Relaxed point defects in SnLi2O3 (C2/m)

Each is one defect in a periodic cell, named by the atoms that it adds and removes. Nearby atoms may have rearranged, and its site needn't be the most stable one. Unless it was free, the lattice is the bulk crystal's, which may come from another functional.

One O vacancy (Li32O47Sn16), relaxed in r2SCAN:
95
Lattice="-3.5526 0 9.8278 5.303 -9.1514 -0.0097 0 18.3027 0" pbc="T T T"
Sn 2.64 -3.036 -0.001
Sn 5.271 1.559 0.009
Sn 0.008 7.639 0.011
Li 2.684 9.183 0.011
Sn -0.006 16.812 0.029
Sn 0.096 1.62 0.072
Sn 2.52 3.004 0.071
O 0.934 6.174 1.145
O 3.425 -4.571 1.163
O 3.593 -1.608 1.15
O 0.815 -0.01 1.224
O 3.58 1.566 1.192
O 3.39 4.584 1.196
O 3.573 7.553 1.158
O 0.789 9.17 1.181
O 3.606 10.804 1.17
O 0.932 12.145 1.153
O 0.925 15.334 1.162
Li 1.789 -1.491 2.448
Li -0.849 5.998 2.429
Li 1.807 7.763 2.447
Li 1.672 13.755 2.403
Li 4.132 -5.978 2.544
Li -0.838 0.047 2.5
Li 1.942 1.205 2.46
Li 4.349 3.148 2.465
Li 1.884 4.809 2.545
Li -0.845 9.135 2.477
Li 1.721 10.599 2.463
Li -0.86 15.214 2.455
O 2.758 0 3.747
O -0.085 1.603 3.749
O 2.594 2.96 3.729
O 0.106 4.584 3.713
O 0.083 13.737 3.737
O 2.588 -6.177 3.763
O 2.585 -2.962 3.759
O -0.075 -1.599 3.769
O 2.583 6.179 3.776
O -0.057 7.556 3.779
O 2.729 9.15 3.756
O -0.056 10.756 3.774
Sn 3.519 -7.626 4.923
Li 3.507 -4.563 4.947
Sn 0.871 -3.035 4.909
Sn 0.873 3.039 4.87
Sn 0.858 6.105 4.934
Sn -1.779 7.626 4.922
Sn 3.517 7.62 4.925
Li 0.875 9.152 4.93
Sn -1.77 10.69 4.931
Sn 0.869 12.212 4.906
Li 0.868 0.002 4.963
Li -1.777 13.74 4.95
O 1.808 1.613 6.048
O -0.842 2.99 6.044
O 1.66 -4.566 6.07
O 1.802 -1.589 6.061
O -0.983 -0.005 6.08
O 1.648 4.561 6.072
O -0.864 6.172 6.07
O 1.799 7.543 6.078
O -0.988 9.156 6.095
O 1.795 10.767 6.06
O -0.851 12.154 6.061
O -0.845 15.322 6.067
Li -2.621 6.04 7.346
Li -2.636 12.292 7.349
Li -0.064 13.749 7.331
Li 0.029 -1.433 7.365
Li -0.089 1.468 7.422
Li -2.653 3.102 7.362
Li -0.03 4.458 7.396
Li 2.583 6.041 7.404
Li -0.011 7.719 7.382
Li -2.64 9.193 7.407
Li 0.097 10.593 7.39
Li -2.596 0.039 7.451
O -1.784 1.514 8.556
O -1.721 4.594 8.647
O 0.823 -6.138 8.666
O 0.808 -2.95 8.665
O -1.845 -1.59 8.692
O 0.969 0.01 8.664
O 0.723 2.998 8.746
O 0.825 6.206 8.684
O -1.83 7.565 8.68
O 0.989 9.228 8.728
O -1.867 10.772 8.68
O -1.694 13.737 8.652
Li 1.699 -4.479 9.553
Li -0.886 -0.011 9.758
Li 1.706 4.566 9.817
Sn -0.9 6.103 9.815
Sn -0.9 12.199 9.812
